Relaxed structures: P4/nmm BiOI(001) on Cmcm Ta3N5(001)

5 cells of BiOI(001) on 4 of Ta3N5(001), with [100] along [100]; the film is strained by +2.5% and −3.0% in the plane and +1.0% along its normal. The learned potential PET-MAD placed the film on the substrate, for up to three pairs of terminations. DFT then relaxed up to 6 Å on each side of the interface, with the rest of the substrate held and the rest of the film rigid, and the same atoms of each slab alone.

The interface (20 Bi, 20 I, 100 N, 20 O and 60 Ta atoms), relaxed in r2SCAN+rVV10:
220
Lattice="3.874 0 0 0 20.4808 0 0 0 56" pbc="T T F"
N 1.934 2.02 6.618
N 3.871 7.14 6.618
N 1.934 12.26 6.618
N 3.871 17.38 6.618
Ta 3.871 1.461 6.884
Ta 1.934 6.581 6.884
Ta 3.871 11.702 6.884
Ta 1.934 16.822 6.884
N 1.935 4.817 7.34
N 3.872 9.937 7.34
N 1.935 15.057 7.34
N 3.872 20.177 7.34
Ta 1.936 3.241 8.444
Ta 3.873 8.361 8.444
Ta 1.936 13.481 8.444
Ta 3.873 18.601 8.444
N 3.873 2.507 8.553
N 1.936 7.627 8.553
N 3.873 12.748 8.553
N 1.936 17.868 8.553
N 1.939 4.658 9.951
N 0.002 9.778 9.951
N 1.939 14.898 9.951
N 0.002 20.018 9.951
N 1.937 1.987 10.355
N 3.873 7.107 10.355
N 1.937 12.227 10.355
N 3.873 17.347 10.355
Ta 0.002 1.381 10.553
Ta 1.94 6.501 10.553
Ta 0.002 11.621 10.553
Ta 1.94 16.741 10.553
Ta 1.937 3.752 11.765
Ta 0 8.872 11.765
Ta 1.937 13.992 11.765
Ta 0 19.112 11.765
N 0 3.158 11.905
N 1.937 8.278 11.905
N 0 13.398 11.905
N 1.937 18.518 11.905
N 0 0.482 12.373
N 1.937 5.602 12.373
N 0 10.722 12.373
N 1.937 15.842 12.373
Ta 0 2.016 13.716
N 1.937 2.694 13.716
Ta 1.937 7.136 13.716
N 0 7.814 13.716
Ta 0 12.257 13.716
N 1.937 12.934 13.716
Ta 1.937 17.377 13.716
N 0 18.054 13.716
N 0 0.482 15.06
N 1.937 5.602 15.06
N 0 10.722 15.06
N 1.937 15.842 15.06
N 0 3.158 15.528
N 1.937 8.278 15.528
N 0 13.398 15.528
N 1.937 18.518 15.528
Ta 1.937 3.752 15.668
Ta 0 8.872 15.668
Ta 1.937 13.992 15.668
Ta 0 19.112 15.668
Ta 0 1.369 16.901
Ta 1.937 6.489 16.901
Ta 0 11.609 16.901
Ta 1.937 16.729 16.901
N 1.937 1.963 17.041
N 0 7.083 17.041
N 1.937 12.203 17.041
N 0 17.323 17.041
N 1.937 4.639 17.509
N 0 9.759 17.509
N 1.937 14.879 17.509
N 0 19.999 17.509
N 0 2.426 18.852
Ta 1.937 3.104 18.852
N 1.937 7.547 18.852
Ta 0 8.224 18.852
N 0 12.667 18.852
Ta 1.937 13.344 18.852
N 1.937 17.787 18.852
Ta 0 18.464 18.852
N 1.937 4.639 20.196
N 0 9.759 20.196
N 1.937 14.879 20.196
N 0 19.999 20.196
N 1.937 1.963 20.664
N 0 7.083 20.664
N 1.937 12.203 20.664
N 0 17.323 20.664
Ta 0 1.369 20.804
Ta 1.937 6.489 20.804
Ta 0 11.609 20.804
Ta 1.937 16.729 20.804
Ta 1.937 3.752 22.037
Ta 0 8.872 22.037
Ta 1.937 13.992 22.037
Ta 0 19.112 22.037
N 0 3.158 22.177
N 1.937 8.278 22.177
N 0 13.398 22.177
N 1.937 18.518 22.177
N 0 0.482 22.645
N 1.937 5.602 22.645
N 0 10.722 22.645
N 1.937 15.842 22.645
Ta 0 2.016 23.988
N 1.937 2.694 23.988
Ta 1.937 7.136 23.988
N 0 7.814 23.988
Ta 0 12.257 23.988
N 1.937 12.934 23.988
Ta 1.937 17.377 23.988
N 0 18.054 23.988
N 0 0.482 25.332
N 1.937 5.602 25.332
N 0 10.722 25.332
N 1.937 15.842 25.332
N 0 3.158 25.8
N 1.937 8.278 25.8
N 0 13.398 25.8
N 1.937 18.518 25.8
Ta 1.937 3.752 25.94
Ta 0 8.872 25.94
Ta 1.937 13.992 25.94
Ta 0 19.112 25.94
Ta 3.871 1.39 27.144
Ta 1.939 6.504 27.144
Ta 3.866 11.632 27.141
Ta 1.948 16.754 27.142
N 1.925 12.215 27.345
N 0.016 17.337 27.341
N 1.93 1.979 27.351
N 0.004 7.097 27.355
N 0.018 20.017 27.749
N 1.926 4.652 27.754
N 0.007 9.774 27.762
N 1.922 14.896 27.754
N 3.839 12.731 29.141
N 1.981 17.844 29.139
N 3.851 2.478 29.165
Ta 1.913 3.229 29.239
N 1.952 7.612 29.168
Ta 0.014 8.375 29.241
Ta 1.903 13.486 29.227
Ta 0.044 18.593 29.223
N 1.938 4.778 30.393
N 3.842 9.893 30.437
N 1.971 15.018 30.421
N 3.873 20.144 30.386
Ta 3.845 1.43 30.847
Ta 1.959 6.554 30.827
Ta 3.823 11.688 30.822
Ta 1.996 16.803 30.829
N 1.898 2.002 31.048
N 1.876 12.226 30.983
N 0.072 17.371 30.995
N 0.029 7.092 31.051
I 3.081 0.301 33.835
I 2.974 4.416 33.822
I 2.905 8.549 33.871
I 3.15 12.588 33.879
I 2.793 16.648 33.898
Bi 1.047 2.383 35.712
Bi 1.034 6.441 35.714
Bi 1.052 10.504 35.734
Bi 1.025 18.758 35.742
Bi 1.032 14.624 35.756
O 1.05 0.301 36.912
O 1.04 4.398 36.913
O 1.03 8.489 36.924
O 1.061 12.604 36.932
O 1.013 16.7 36.922
O 2.987 2.352 36.972
O 2.969 6.439 36.976
O 2.983 10.54 36.999
O 2.972 14.648 36.991
O 2.968 18.744 36.972
Bi 2.976 0.305 38.175
Bi 2.976 4.401 38.175
Bi 2.976 8.497 38.175
Bi 2.976 12.593 38.175
Bi 2.976 16.689 38.175
I 1.038 2.352 40.023
I 1.038 6.448 40.023
I 1.038 10.544 40.023
I 1.038 14.64 40.023
I 1.038 18.736 40.023
I 2.975 0.305 43.201
I 2.975 4.401 43.201
I 2.975 8.497 43.201
I 2.975 12.593 43.201
I 2.975 16.689 43.201
Bi 1.039 2.354 45.049
Bi 1.039 6.45 45.049
Bi 1.039 10.546 45.049
Bi 1.039 14.642 45.049
Bi 1.039 18.738 45.049
O 1.038 0.303 46.242
O 1.038 4.4 46.242
O 1.038 8.496 46.242
O 1.038 12.592 46.242
O 1.038 16.688 46.242
O 2.976 2.35 46.308
O 2.976 6.447 46.308
O 2.976 10.543 46.308
O 2.976 14.639 46.308
O 2.976 18.735 46.308
Bi 2.972 0.3 47.495
Bi 2.972 4.396 47.495
Bi 2.972 8.492 47.495
Bi 2.972 12.588 47.495
Bi 2.972 16.685 47.495
I 1.036 2.355 49.359
I 1.036 6.451 49.359
I 1.036 10.547 49.359
I 1.036 14.643 49.359
I 1.036 18.739 49.359

The strained slab of P4/nmm BiOI(001) alone (20 Bi, 20 I and 20 O atoms), relaxed in r2SCAN+rVV10:
60
Lattice="3.874 0 0 0 20.4808 0 0 0 28.8" pbc="T T F"
I 2.977 0.304 6.657
I 2.978 4.399 6.651
I 2.978 8.498 6.656
I 2.976 12.59 6.655
I 2.975 16.687 6.654
Bi 1.035 2.352 8.516
Bi 1.036 6.448 8.517
Bi 1.035 10.543 8.516
Bi 1.034 14.638 8.518
Bi 1.034 18.735 8.516
O 1.038 0.302 9.704
O 1.038 4.399 9.707
O 1.038 8.497 9.706
O 1.037 12.59 9.707
O 1.038 16.688 9.706
O 2.975 2.351 9.77
O 2.977 6.447 9.773
O 2.975 10.543 9.772
O 2.975 14.639 9.773
O 2.974 18.736 9.772
Bi 2.975 0.306 10.964
Bi 2.975 4.402 10.964
Bi 2.975 8.498 10.964
Bi 2.975 12.594 10.964
Bi 2.975 16.69 10.964
I 1.038 2.353 12.813
I 1.038 6.449 12.813
I 1.038 10.545 12.813
I 1.038 14.641 12.813
I 1.038 18.738 12.813
I 2.975 0.306 15.99
I 2.975 4.402 15.99
I 2.975 8.498 15.99
I 2.975 12.594 15.99
I 2.975 16.69 15.99
Bi 1.038 2.355 17.839
Bi 1.038 6.451 17.839
Bi 1.038 10.547 17.839
Bi 1.038 14.643 17.839
Bi 1.038 18.739 17.839
O 1.038 0.304 19.032
O 1.038 4.401 19.032
O 1.038 8.497 19.032
O 1.038 12.593 19.032
O 1.038 16.689 19.032
O 2.975 2.352 19.098
O 2.975 6.448 19.098
O 2.975 10.544 19.098
O 2.975 14.64 19.098
O 2.975 18.736 19.098
Bi 2.971 0.301 20.285
Bi 2.971 4.397 20.285
Bi 2.971 8.493 20.285
Bi 2.971 12.59 20.285
Bi 2.971 16.686 20.285
I 1.035 2.356 22.149
I 1.035 6.452 22.149
I 1.035 10.548 22.149
I 1.035 14.644 22.149
I 1.035 18.74 22.149
